Relaxed crystal structures

Ca2Al2S5 (P-3m1), relaxed in r2SCAN+rVV10:
{"group": "P-3m1", "cell": {"a": 3.83, "c": 15.814}, "sites": [["Ca", "2d", "1/3", "2/3", 0.1071], ["Al", "2d", "1/3", "2/3", 0.6556], ["S", "1a", 0, 0, 0], ["S", "2d", "1/3", "2/3", 0.3998], ["S", "2d", "1/3", "2/3", 0.7917]]}

Ca2Al2Se5 (P-3m1), relaxed in r2SCAN+rVV10:
{"group": "P-3m1", "cell": {"a": 4.006, "c": 16.669}, "sites": [["Ca", "2d", "1/3", "2/3", 0.1056], ["Al", "2d", "1/3", "2/3", 0.6582], ["Se", "1a", 0, 0, 0], ["Se", "2d", "1/3", "2/3", 0.4013], ["Se", "2d", "1/3", "2/3", 0.7949]]}

Ca2In2Se5 (P-3m1), relaxed in r2SCAN+rVV10:
{"group": "P-3m1", "cell": {"a": 4.176, "c": 16.909}, "sites": [["Ca", "2d", "1/3", "2/3", 0.1015], ["In", "2d", "1/3", "2/3", 0.6591], ["Se", "1a", 0, 0, 0], ["Se", "2d", "1/3", "2/3", 0.4088], ["Se", "2d", "1/3", "2/3", 0.806]]}
